Relaxed crystal structures

SrSiO3 (C2/c), relaxed in r2SCAN0:
{"group": "C2/c", "cell": {"a": 12.293, "b": 7.124, "c": 10.845, "beta": 111.6}, "sites": [["Sr", "4c", 0.25, 0.25, 0], ["Sr", "8f", 0.087, 0.2401, 0.4991], ["Si", "4e", 0, 0.8311, 0.25], ["Si", "8f", 0.1237, 0.458, 0.2462], ["O", "4e", 0, 0.3695, 0.25], ["O", "8f", 0.0471, 0.0659, 0.8889], ["O", "8f", 0.1062, 0.311, 0.7481], ["O", "8f", 0.127, 0.408, 0.1053], ["O", "8f", 0.222, 0.4061, 0.3843]]}

K3YSi2O7 (P63/mmc), relaxed in r2SCAN:
{"group": "P6_3/mmc", "cell": {"a": 5.775, "c": 14.102}, "sites": [["K", "2b", 0, 0, 0.25], ["K", "4f", "1/3", "2/3", 0.5882], ["Y", "2a", 0, 0, 0], ["Si", "4f", "1/3", "2/3", 0.133], ["O", "2c", "1/3", "2/3", 0.25], ["O", "12k", 0.1795, 0.359, 0.0965]]}

K3YSi2O7 (P63/mcm), relaxed in r2SCAN:
{"group": "P6_3/mcm", "cell": {"a": 9.858, "c": 14.353}, "sites": [["K", "12k", 0.6684, 0, 0.0903], ["K", "4c", "1/3", "2/3", 0.25], ["K", "2b", 0, 0, 0], ["Y", "4d", "1/3", "2/3", 0], ["Y", "2a", 0, 0, 0.25], ["Si", "12k", 0.3418, 0, 0.1429], ["O", "24l", 0.4774, 0.1554, 0.0919], ["O", "12k", 0.1774, 0, 0.1474], ["O", "6g", 0.4076, 0, 0.25]]}

Sr4Ti5Si4O22 (C2/m), relaxed in r2SCAN:
{"group": "C2/m", "cell": {"a": 13.962, "b": 5.631, "c": 11.887, "beta": 114.35}, "sites": [["Sr", "4i", 0.265, 0, 0.233], ["Sr", "4i", 0.4538, 0, 0.7604], ["Ti", "2a", 0, 0, 0], ["Ti", "4h", 0, 0.2574, 0.5], ["Ti", "4i", 0.2265, 0, 0.4995], ["Si", "4i", 0.0943, 0, 0.7701], ["Si", "4i", 0.3427, 0, 0.9534], ["O", "4i", 0.0302, 0, 0.8563], ["O", "4i", 0.0951, 0, 0.5004], ["O", "4i", 0.2215, 0, 0.8449], ["O", "4i", 0.3534, 0, 0.0905], ["O", "4i", 0.4075, 0, 0.5006], ["O", "8j", 0.0635, 0.2348, 0.6819], ["O", "8j", 0.1055, 0.2604, 0.0814], ["O", "8j", 0.2083, 0.2499, 0.3819]]}

CaHfSi2O7 (C2), relaxed in r2SCAN:
{"group": "C2", "cell": {"a": 6.847, "b": 8.626, "c": 4.679, "beta": 101.55}, "sites": [["Ca", "2a", 0, 0, 0], ["Hf", "2a", 0, 0.6081, 0], ["Si", "4c", 0.2127, 0.2841, 0.4188], ["O", "2b", 0, 0.2288, 0.5], ["O", "4c", 0.1249, 0.7915, 0.2793], ["O", "4c", 0.1874, 0.4464, 0.2377], ["O", "4c", 0.2336, 0.6452, 0.7883]]}
